Relaxed surfaces of Ti3Ca4O10 (P21/c)

Miller indices refer to the conventional cell with roughly a = 13.8 Å, b = 5.4 Å, c = 5.4 Å, beta = 101.4°. A slab's termination, or an adsorbate's site, needn't be the most stable one. Unless it was free, the lattice is the bulk crystal's, which may come from another functional.

A (100) slab (8 Ca, 20 O and 6 Ti atoms), relaxed in r2SCAN:
34
Lattice="5.3941 0 0 0 5.447 0 0 0 26.4949" pbc="T T F"
O 5.034 2.462 7.536
O 3.057 5.185 7.536
Ca 5.298 0.15 7.748
Ca 2.793 2.873 7.748
O 1.6 1.481 9.145
O 1.097 4.205 9.145
Ti 0.001 2.664 9.387
Ti 2.696 5.388 9.387
O 4.295 0.962 9.704
O 3.796 3.686 9.704
O 0.394 2.693 11.342
O 2.303 5.417 11.342
Ca 2.722 2.381 11.38
Ca 5.369 5.105 11.38
O 4.265 1.011 12.958
O 3.826 3.735 12.958
Ti 0 2.593 13.247
Ti 2.697 5.317 13.247
O 1.568 1.452 13.537
O 1.129 4.175 13.537
Ca 0.025 0.082 15.115
Ca 2.672 2.805 15.115
O 5 2.493 15.153
O 3.091 5.216 15.153
O 1.598 1.5 16.791
O 1.099 4.224 16.791
Ti 5.393 2.522 17.108
Ti 2.698 5.246 17.108
O 4.297 0.982 17.35
O 3.794 3.705 17.35
Ca 2.601 2.313 18.747
Ca 0.096 5.037 18.747
O 2.337 0.001 18.959
O 0.36 2.725 18.959

A (010) slab (16 Ca, 40 O and 12 Ti atoms), relaxed in r2SCAN:
68
Lattice="5.447 0 0 2.5932 13.5267 0 0 0 25.3938" pbc="T T F"
O 3.662 3.836 7.693
O 6.302 9.775 7.72
O 6.299 13.487 7.734
O 5.706 1.894 8.176
O 2.865 7.89 8.325
Ca 2.583 1.892 8.464
Ca 5.183 7.933 8.501
Ti 5.204 0.044 8.644
Ti 5.159 3.724 8.63
Ca 2.513 5.598 8.649
Ti 2.365 9.687 8.642
O 2.825 11.658 8.584
O 5.584 5.618 8.733
Ca 5.173 11.65 8.677
O 1.681 0.186 9.746
O 4.289 9.626 9.725
O 1.624 3.622 9.778
O 4.448 0.225 10.289
O 4.383 3.497 10.26
O 7.046 9.567 10.29
O 2.904 5.766 10.915
O 5.526 11.634 11.021
Ca 5.289 5.503 11.2
Ti 2.66 0.015 11.306
Ti 2.644 3.875 11.304
Ti 5.271 9.708 11.277
Ca 5.658 1.878 11.388
Ca 2.41 11.642 11.431
Ca 2.731 7.977 11.47
O 5.348 7.767 11.56
O 2.667 1.922 11.708
O 3.811 9.933 12.448
O 3.784 13.264 12.44
O 1.213 4.14 12.489
O 3.936 4.14 12.904
O 6.535 9.933 12.946
O 6.508 13.264 12.954
O 5.39 1.922 13.686
O 2.624 7.767 13.834
Ca 5.454 7.977 13.924
Ca 2.935 1.878 14.005
Ca 5.133 11.642 13.963
Ti 5.384 0.015 14.088
Ti 5.368 3.875 14.09
Ti 2.548 9.708 14.117
Ca 2.566 5.503 14.194
O 2.802 11.634 14.373
O 5.627 5.766 14.479
O 1.725 0.225 15.105
O 1.659 3.497 15.134
O 4.323 9.567 15.104
O 4.405 0.186 15.648
O 4.348 3.622 15.615
O 7.012 9.626 15.669
Ti 2.481 0.044 16.75
O 2.86 5.618 16.661
Ca 5.237 5.598 16.744
Ca 2.45 11.65 16.717
Ti 2.435 3.724 16.764
Ti 5.088 9.687 16.752
O 5.549 11.658 16.81
Ca 5.307 1.892 16.93
Ca 2.46 7.933 16.893
O 5.589 7.89 17.069
O 2.982 1.894 17.218
O 0.939 3.836 17.701
O 3.578 9.775 17.674
O 3.575 13.487 17.66

A (10-2) slab (32 Ca, 80 O and 24 Ti atoms), relaxed in r2SCAN:
136
Lattice="5.3941 0 0 0 27.0546 0 0 0 25.5942" pbc="T T F"
O 1.787 3.878 7.747
O 0.91 17.405 7.747
O 0.975 9.831 7.793
O 0.933 13.468 7.773
O 1.722 23.358 7.793
O 1.764 26.995 7.773
O 3.052 11.678 8.406
O 5.039 25.206 8.406
Ca 2.834 1.901 8.478
O 5.35 1.906 8.502
O 5.104 5.65 8.539
O 2.741 15.433 8.502
Ca 5.257 15.429 8.478
O 2.987 19.178 8.539
Ti 0.284 3.867 8.681
Ti 2.428 13.483 8.69
Ti 2.413 17.394 8.681
Ti 0.269 27.01 8.69
Ca 0.098 7.913 8.753
Ti 2.438 9.827 8.765
Ca 2.599 21.44 8.753
Ti 0.259 23.354 8.765
Ca 2.857 5.585 8.853
O 2.5 7.873 8.895
Ca 5.276 11.662 8.855
Ca 5.234 19.112 8.853
O 0.197 21.4 8.895
Ca 2.815 25.189 8.855
O 3.764 0.239 9.807
O 3.783 3.593 9.828
O 4.325 9.591 9.792
O 4.327 13.766 9.807
O 4.309 17.12 9.828
O 3.767 23.118 9.792
O 1.074 3.981 10.326
O 1.646 13.337 10.337
O 1.623 17.508 10.326
O 1.051 26.864 10.337
O 1.62 10.088 10.378
O 1.077 23.615 10.378
Ca 5.389 1.918 11.203
Ca 2.702 15.445 11.203
O 2.999 5.769 11.306
Ca 2.617 8.032 11.292
O 5.093 19.296 11.306
Ca 0.08 21.559 11.292
Ti 2.822 0.052 11.382
Ti 2.802 3.845 11.382
O 0.306 7.808 11.417
Ti 5.264 9.754 11.392
O 5.015 11.665 11.364
Ti 5.269 13.579 11.382
Ti 5.289 17.372 11.382
O 2.391 21.335 11.417
Ti 2.827 23.281 11.392
O 3.076 25.193 11.364
O 2.309 1.927 11.522
O 0.388 15.455 11.522
Ca 5.377 5.541 11.627
Ca 2.714 19.068 11.627
Ca 2.62 11.718 11.748
Ca 0.077 25.246 11.748
O 4.272 0.344 12.54
O 3.819 13.871 12.54
O 4.261 3.599 12.556
O 3.845 9.489 12.578
O 3.83 17.126 12.556
O 4.246 23.016 12.578
O 1.549 4.117 13.016
O 1.133 10.007 13.039
O 1.148 17.645 13.016
O 1.564 23.535 13.039
O 1.122 13.262 13.054
O 1.575 26.79 13.054
Ca 2.774 1.888 13.846
Ca 5.317 15.415 13.846
Ca 0.017 8.065 13.967
Ca 2.68 21.592 13.967
O 3.085 11.679 14.072
O 5.006 25.206 14.072
Ti 0.125 0.027 14.212
O 0.379 1.941 14.23
Ti 0.13 3.852 14.202
O 5.088 5.798 14.177
Ti 2.592 9.761 14.213
Ti 2.572 13.554 14.212
O 2.318 15.468 14.23
Ti 2.567 17.379 14.202
O 3.003 19.325 14.177
Ti 0.105 23.288 14.213
Ca 2.777 5.574 14.302
O 2.395 7.837 14.288
Ca 5.314 19.102 14.302
O 0.302 21.365 14.288
Ca 0.005 11.688 14.391
Ca 2.692 25.216 14.391
O 3.774 3.518 15.216
O 4.317 17.045 15.216
O 3.748 0.269 15.257
O 4.32 9.625 15.268
O 4.343 13.797 15.257
O 3.771 23.152 15.268
O 1.07 4.015 15.802
O 1.612 10.013 15.766
O 1.63 13.367 15.787
O 1.628 17.543 15.802
O 1.086 23.54 15.766
O 1.067 26.894 15.787
Ca 0.118 1.944 16.739
O 2.894 5.733 16.699
Ca 2.537 8.021 16.741
Ca 2.579 15.471 16.739
O 5.197 19.261 16.699
Ca 0.16 21.549 16.741
Ti 2.956 3.779 16.83
Ca 5.296 5.693 16.842
Ti 5.135 17.306 16.83
Ca 2.795 19.22 16.842
Ti 2.966 0.123 16.904
Ti 5.11 9.739 16.913
Ti 5.125 13.65 16.904
Ti 2.981 23.267 16.913
O 0.29 7.956 17.055
O 0.044 11.7 17.092
Ca 2.56 11.705 17.116
O 2.407 21.483 17.055
Ca 0.137 25.232 17.116
O 2.653 25.227 17.092
O 2.342 1.928 17.188
O 0.355 15.455 17.188
O 4.461 0.138 17.821
O 4.419 3.775 17.801
O 3.607 9.728 17.847
O 3.63 13.666 17.821
O 3.672 17.303 17.801
O 4.484 23.255 17.847

A (100) slab with OH added as an adsorbate (8 Ca, 1 H, 21 O and 6 Ti atoms, net moment 1 μB), relaxed in r2SCAN with the first 24 atoms held:
36
Lattice="5.3941 0 0 0 5.447 0 0 0 26.4949" pbc="T T F"
O 5.034 2.462 6.285
O 3.057 5.185 6.285
Ca 5.298 0.15 6.498
Ca 2.793 2.873 6.498
O 1.6 1.481 7.894
O 1.097 4.204 7.894
Ti 0.001 2.664 8.137
Ti 2.696 5.387 8.137
O 4.295 0.962 8.453
O 3.796 3.686 8.453
Ca 2.722 2.381 10.13
O 0.394 2.693 10.092
Ca 5.369 5.104 10.13
O 2.303 5.417 10.092
O 4.265 1.011 11.708
O 3.826 3.735 11.708
Ti 0 2.593 11.997
Ti 2.697 5.317 11.997
O 1.568 1.452 12.287
O 1.129 4.175 12.287
Ca 0.025 0.082 13.865
O 5 2.493 13.903
Ca 2.672 2.806 13.865
O 3.091 5.217 13.903
O 1.605 1.473 15.532
O 1.122 4.215 15.516
Ti 2.663 5.283 15.776
Ti 0.001 2.524 15.901
O 4.275 0.999 16.139
O 3.798 3.759 16.112
Ca 2.676 2.444 17.632
Ca 5.3 4.977 17.646
O 2.192 0.11 17.739
O 0.416 2.717 17.671
O 3.553 4.175 19.018
H 3.022 4.641 19.67
